Relaxed structures from a DFT study of these cases:
- In in place of one Si atom in the top plane of the Si-terminated Mo3Si(110) surface
- In in place of one Si atom 3.2 Å below the Si-terminated Mo3Si(110) surface

They can include metastable forms, forms that only their symmetry keeps from distorting, and reference structures, such as a clean host or a free molecule. Many lattices were held, and may come from another functional. Learned potentials proposed many of the starting structures, and made any amorphous part.

A slab (1 In, 36 Mo and 15 Si atoms), relaxed in rev-vdW-DF2 with the first 16 atoms held:
52
Lattice="8.4742 0 0 -2.8247 7.9895 0 0 0 23.9" pbc="T T F"
Si 0 0 5.5
Si 4.237 0 5.5
Si -1.412 3.995 5.5
Si 2.825 3.995 5.5
Mo 6.356 1.498 6.365
Mo 0.706 2.497 6.365
Mo 0.706 5.493 6.365
Mo 3.531 6.491 6.365
Mo 2.119 0 7.23
Mo 3.531 1.997 7.23
Mo 4.943 3.995 7.23
Mo -2.119 5.992 7.23
Mo 7.768 0.499 8.095
Mo -0.706 3.495 8.095
Mo 2.119 4.494 8.095
Mo 2.119 7.49 8.095
Si 1.407 2.001 8.933
Si 5.651 1.996 8.932
Si 0.001 5.991 8.929
Si 4.232 5.996 8.933
Mo 3.511 0.515 9.829
Mo 3.556 3.478 9.839
Mo 6.335 4.508 9.829
Mo -2.101 7.478 9.828
Mo 6.35 0.007 10.681
Mo 7.759 2 10.681
Mo 0.706 3.996 10.66
Mo 2.118 5.992 10.66
Mo 2.109 1.501 11.544
Mo 4.938 5.501 11.544
Mo -0.703 6.489 11.545
Mo 4.958 2.486 11.565
Si 4.227 0.005 12.413
Si 8.462 0.009 12.415
Si 2.824 3.995 12.402
Si 7.054 4.002 12.413
Mo 0.621 2.553 13.259
Mo 0.786 5.436 13.262
Mo 3.449 6.553 13.259
Mo 6.42 1.453 13.353
Mo 2.113 0.008 14.103
Mo 3.507 2.013 14.087
Mo 4.921 4.012 14.087
Mo 6.346 5.994 14.103
Mo -0.725 3.583 15.041
Mo 2.03 7.479 15.041
Mo 7.868 0.429 15.067
Mo 2.183 4.448 15.076
Si 1.356 2.05 15.638
Si 0.04 5.964 15.64
Si 4.169 6.028 15.638
In 5.62 2.018 16.116

A slab (1 In, 36 Mo and 15 Si atoms), relaxed in rev-vdW-DF2 with the first 16 atoms held:
52
Lattice="8.4742 0 0 -2.8247 7.9895 0 0 0 23.9" pbc="T T F"
Si 0 0 5.5
Si 4.237 0 5.5
Si -1.412 3.995 5.5
Si 2.825 3.995 5.5
Mo 6.356 1.498 6.365
Mo 0.706 2.497 6.365
Mo 0.706 5.493 6.365
Mo 3.531 6.491 6.365
Mo 2.119 0 7.23
Mo 3.531 1.997 7.23
Mo 4.943 3.995 7.23
Mo -2.119 5.992 7.23
Mo 7.768 0.499 8.095
Mo -0.706 3.495 8.095
Mo 2.119 4.494 8.095
Mo 2.119 7.49 8.095
Si 1.408 1.997 8.941
Si 5.642 2.002 8.927
Si 0.01 5.985 8.932
Si 4.236 5.997 8.941
Mo 3.514 0.519 9.837
Mo 3.55 3.482 9.835
Mo 6.331 4.503 9.837
Mo -2.069 7.455 9.794
Mo 6.312 0.017 10.643
Mo 7.738 2.034 10.643
Mo 0.71 3.995 10.676
Mo 2.12 5.988 10.676
Mo -0.659 6.459 11.544
Mo 2.161 1.546 11.562
Mo 4.944 2.496 11.573
Mo 4.913 5.437 11.562
Si 4.231 0.005 12.442
Si 2.825 3.995 12.443
Si 7.056 3.999 12.442
In -2.817 7.984 12.462
Mo 6.373 1.486 13.346
Mo 0.639 2.61 13.319
Mo 0.788 5.435 13.313
Mo 3.402 6.517 13.319
Mo 3.522 2.002 14.165
Mo 4.936 4.002 14.165
Mo -2.075 5.944 14.224
Mo -0.646 7.965 14.224
Mo -0.768 3.533 15.141
Mo 2.186 4.447 15.133
Mo 2.064 7.538 15.14
Mo 7.781 0.491 15.201
Si 1.344 2.027 15.689
Si 5.69 1.97 15.728
Si 0.092 5.928 15.721
Si 4.187 6.048 15.689
